Relaxed crystal structures

LiSr4CeZn4P7 (R3m), relaxed in r2SCAN:
{"group": "R3m", "cell": {"a": 4.152, "c": 75.989}, "sites": [["Ce", "3a", 0, 0, 0.0004], ["Li", "3a", 0, 0, 0.8328], ["Sr", "3a", 0, 0, 0.3799], ["Sr", "3a", 0, 0, 0.6208], ["Sr", "3a", 0, 0, 0.4724], ["Sr", "3a", 0, 0, 0.5279], ["Zn", "3a", 0, 0, 0.7475], ["Zn", "3a", 0, 0, 0.2532], ["Zn", "3a", 0, 0, 0.1049], ["Zn", "3a", 0, 0, 0.8959], ["P", "3a", 0, 0, 0.6874], ["P", "3a", 0, 0, 0.3134], ["P", "3a", 0, 0, 0.0722], ["P", "3a", 0, 0, 0.9287], ["P", "3a", 0, 0, 0.7804], ["P", "3a", 0, 0, 0.2205], ["P", "3a", 0, 0, 0.1666]]}

LiSr4CeCd4P7 (R3m), relaxed in r2SCAN:
{"group": "R3m", "cell": {"a": 4.317, "c": 76.958}, "sites": [["Ce", "3a", 0, 0, 0], ["Li", "3a", 0, 0, 0.8318], ["Sr", "3a", 0, 0, 0.3774], ["Sr", "3a", 0, 0, 0.6225], ["Sr", "3a", 0, 0, 0.4726], ["Sr", "3a", 0, 0, 0.5266], ["Cd", "3a", 0, 0, 0.7456], ["Cd", "3a", 0, 0, 0.2543], ["Cd", "3a", 0, 0, 0.1046], ["Cd", "3a", 0, 0, 0.8955], ["P", "3a", 0, 0, 0.6858], ["P", "3a", 0, 0, 0.3143], ["P", "3a", 0, 0, 0.0685], ["P", "3a", 0, 0, 0.9317], ["P", "3a", 0, 0, 0.782], ["P", "3a", 0, 0, 0.2182], ["P", "3a", 0, 0, 0.1659]]}

LiBa4CeCd4P7 (R3m), relaxed in r2SCAN:
{"group": "R3m", "cell": {"a": 4.394, "c": 80.673}, "sites": [["Ce", "3a", 0, 0, 0.0001], ["Li", "3a", 0, 0, 0.8328], ["Ba", "3a", 0, 0, 0.3776], ["Ba", "3a", 0, 0, 0.6225], ["Ba", "3a", 0, 0, 0.4721], ["Ba", "3a", 0, 0, 0.5277], ["Cd", "3a", 0, 0, 0.7459], ["Cd", "3a", 0, 0, 0.2542], ["Cd", "3a", 0, 0, 0.1039], ["Cd", "3a", 0, 0, 0.8963], ["P", "3a", 0, 0, 0.6846], ["P", "3a", 0, 0, 0.3156], ["P", "3a", 0, 0, 0.0697], ["P", "3a", 0, 0, 0.9306], ["P", "3a", 0, 0, 0.7803], ["P", "3a", 0, 0, 0.22], ["P", "3a", 0, 0, 0.1664]]}

LiSr4CeCd4As7 (R3m), relaxed in r2SCAN:
{"group": "R3m", "cell": {"a": 4.433, "c": 78.513}, "sites": [["Ce", "3a", 0, 0, 0], ["Li", "3a", 0, 0, 0.8317], ["Sr", "3a", 0, 0, 0.3774], ["Sr", "3a", 0, 0, 0.6225], ["Sr", "3a", 0, 0, 0.4726], ["Sr", "3a", 0, 0, 0.5264], ["Cd", "3a", 0, 0, 0.7459], ["Cd", "3a", 0, 0, 0.2539], ["Cd", "3a", 0, 0, 0.1044], ["Cd", "3a", 0, 0, 0.8958], ["As", "3a", 0, 0, 0.686], ["As", "3a", 0, 0, 0.3142], ["As", "3a", 0, 0, 0.0682], ["As", "3a", 0, 0, 0.932], ["As", "3a", 0, 0, 0.7823], ["As", "3a", 0, 0, 0.2178], ["As", "3a", 0, 0, 0.1659]]}

LiSr4CeCd4As7 (P63/mmc), relaxed in r2SCAN:
{"group": "P6_3/mmc", "cell": {"a": 4.442, "c": 51.994}, "sites": [["Ce", "2a", 0, 0, 0], ["Li", "2c", "1/3", "2/3", 0.25], ["Sr", "4f", "1/3", "2/3", 0.9335], ["Sr", "4f", "1/3", "2/3", 0.7899], ["Cd", "4f", "1/3", "2/3", 0.1195], ["Cd", "4e", 0, 0, 0.1574], ["As", "4f", "1/3", "2/3", 0.029], ["As", "4e", 0, 0, 0.1028], ["As", "4f", "1/3", "2/3", 0.1743], ["As", "2b", 0, 0, 0.25]]}

LiSr4CeCd4As7 (R3m), no spin, relaxed in r2SCAN:
{"group": "R3m", "cell": {"a": 4.437, "c": 78.266}, "sites": [["Ce", "3a", 0, 0, -0.0004], ["Li", "3a", 0, 0, 0.8324], ["Sr", "3a", 0, 0, 0.3771], ["Sr", "3a", 0, 0, 0.6216], ["Sr", "3a", 0, 0, 0.4725], ["Sr", "3a", 0, 0, 0.5255], ["Cd", "3a", 0, 0, 0.7457], ["Cd", "3a", 0, 0, 0.919], ["Cd", "3a", 0, 0, 0.1042], ["Cd", "3a", 0, 0, 0.2273], ["As", "3a", 0, 0, 0.6855], ["As", "3a", 0, 0, 0.3137], ["As", "3a", 0, 0, 0.0678], ["As", "3a", 0, 0, 0.2637], ["As", "3a", 0, 0, 0.7821], ["As", "3a", 0, 0, 0.8827], ["As", "3a", 0, 0, 0.1657]]}

LiSr3CeMgCd4As7 (R3m), relaxed in r2SCAN:
{"group": "R3m", "cell": {"a": 4.422, "c": 76.674}, "sites": [["Ce", "3a", 0, 0, -0.0003], ["Li", "3a", 0, 0, 0.6989], ["Mg", "3a", 0, 0, 0.3889], ["Sr", "3a", 0, 0, 0.0911], ["Sr", "3a", 0, 0, 0.1896], ["Sr", "3a", 0, 0, 0.2876], ["Cd", "3a", 0, 0, 0.7943], ["Cd", "3a", 0, 0, 0.4867], ["Cd", "3a", 0, 0, 0.8926], ["Cd", "3a", 0, 0, 0.5849], ["As", "3a", 0, 0, 0.3531], ["As", "3a", 0, 0, 0.733], ["As", "3a", 0, 0, 0.4498], ["As", "3a", 0, 0, 0.8319], ["As", "3a", 0, 0, 0.5478], ["As", "3a", 0, 0, 0.9298], ["As", "3a", 0, 0, 0.6467]]}

LiBa2Sr2CeCd4As7 (R3m), relaxed in r2SCAN:
{"group": "R3m", "cell": {"a": 4.474, "c": 80.107}, "sites": [["Ce", "3a", 0, 0, -0.0001], ["Li", "3a", 0, 0, 0.8331], ["Ba", "3a", 0, 0, 0.3789], ["Ba", "3a", 0, 0, 0.6208], ["Sr", "3a", 0, 0, 0.474], ["Sr", "3a", 0, 0, 0.5255], ["Cd", "3a", 0, 0, 0.7486], ["Cd", "3a", 0, 0, 0.9175], ["Cd", "3a", 0, 0, 0.1067], ["Cd", "3a", 0, 0, 0.2261], ["As", "3a", 0, 0, 0.6853], ["As", "3a", 0, 0, 0.3146], ["As", "3a", 0, 0, 0.0714], ["As", "3a", 0, 0, 0.2614], ["As", "3a", 0, 0, 0.7842], ["As", "3a", 0, 0, 0.882], ["As", "3a", 0, 0, 0.1664]]}

LiBa3CeMgCd4As7 (R3m), relaxed in r2SCAN:
{"group": "R3m", "cell": {"a": 4.486, "c": 79.582}, "sites": [["Ce", "3a", 0, 0, 0.0001], ["Li", "3a", 0, 0, 0.1053], ["Mg", "3a", 0, 0, 0.4157], ["Ba", "3a", 0, 0, 0.7129], ["Ba", "3a", 0, 0, 0.1897], ["Ba", "3a", 0, 0, 0.2877], ["Cd", "3a", 0, 0, 0.7944], ["Cd", "3a", 0, 0, 0.4864], ["Cd", "3a", 0, 0, 0.8927], ["Cd", "3a", 0, 0, 0.5845], ["As", "3a", 0, 0, 0.352], ["As", "3a", 0, 0, 0.0728], ["As", "3a", 0, 0, 0.4502], ["As", "3a", 0, 0, 0.83], ["As", "3a", 0, 0, 0.5485], ["As", "3a", 0, 0, 0.9281], ["As", "3a", 0, 0, 0.6478]]}

LiSr3CeMgCd4As7 (R3m), relaxed in PBEsol:
{"group": "R3m", "cell": {"a": 4.389, "c": 75.578}, "sites": [["Ce", "3a", 0, 0, 0.0003], ["Li", "3a", 0, 0, 0.1051], ["Mg", "3a", 0, 0, 0.4141], ["Sr", "3a", 0, 0, 0.7122], ["Sr", "3a", 0, 0, 0.1911], ["Sr", "3a", 0, 0, 0.2887], ["Cd", "3a", 0, 0, 0.7957], ["Cd", "3a", 0, 0, 0.4883], ["Cd", "3a", 0, 0, 0.8937], ["Cd", "3a", 0, 0, 0.586], ["As", "3a", 0, 0, 0.353], ["As", "3a", 0, 0, 0.0706], ["As", "3a", 0, 0, 0.4504], ["As", "3a", 0, 0, 0.833], ["As", "3a", 0, 0, 0.5484], ["As", "3a", 0, 0, 0.9308], ["As", "3a", 0, 0, 0.6472]]}

LiBa3CeMgCd4As7 (Pm), relaxed in r2SCAN:
{"group": "Pm", "cell": {"a": 7.676, "b": 4.523, "c": 26.941, "beta": 89.8}, "sites": [["Ce", "1a", -0.0011, 0, 0.0008], ["Ce", "1b", 0.4996, 0.5, 0.0005], ["As", "1a", 0.3382, 0, 0.0628], ["As", "1b", 0.8272, 0.5, 0.0625], ["Li", "1a", 0.6708, 0, 0.0995], ["Cd", "1b", 0.1613, 0.5, 0.096], ["Cd", "1a", 0.3392, 0, 0.1687], ["Cd", "1b", 0.8203, 0.5, 0.1665], ["As", "1a", 0.6676, 0, 0.1996], ["As", "1b", 0.1641, 0.5, 0.1973], ["Ba", "1a", -0.0001, 0, 0.275], ["Ba", "1b", 0.5004, 0.5, 0.276], ["As", "1a", 0.3328, 0, 0.3536], ["As", "1b", 0.8352, 0.5, 0.3516], ["Cd", "1a", 0.6704, 0, 0.3829], ["Cd", "1b", 0.168, 0.5, 0.3838], ["Mg", "1a", 0.3356, 0, 0.4557], ["Mg", "1b", 0.8318, 0.5, 0.4535], ["As", "1a", 0.6711, 0, 0.4846], ["As", "1b", 0.1651, 0.5, 0.4876], ["Ba", "1a", 0.0026, 0, 0.5625], ["Ba", "1b", 0.5071, 0.5, 0.5663], ["As", "1a", 0.3344, 0, 0.6415], ["As", "1a", 0.6631, 0, 0.6478], ["Ba", "1a", -0.0036, 0, 0.7281], ["Ba", "1b", 0.4898, 0.5, 0.7233], ["As", "1a", 0.3251, 0, 0.8034], ["As", "1b", 0.8332, 0.5, 0.8021], ["Cd", "1a", 0.6552, 0, 0.8315], ["Cd", "1b", 0.1769, 0.5, 0.8361], ["Li", "1a", 0.3265, 0, 0.9024], ["Cd", "1b", 0.8383, 0.5, 0.9046], ["As", "1a", 0.6622, 0, 0.9374], ["As", "1b", 0.17, 0.5, 0.9398]]}
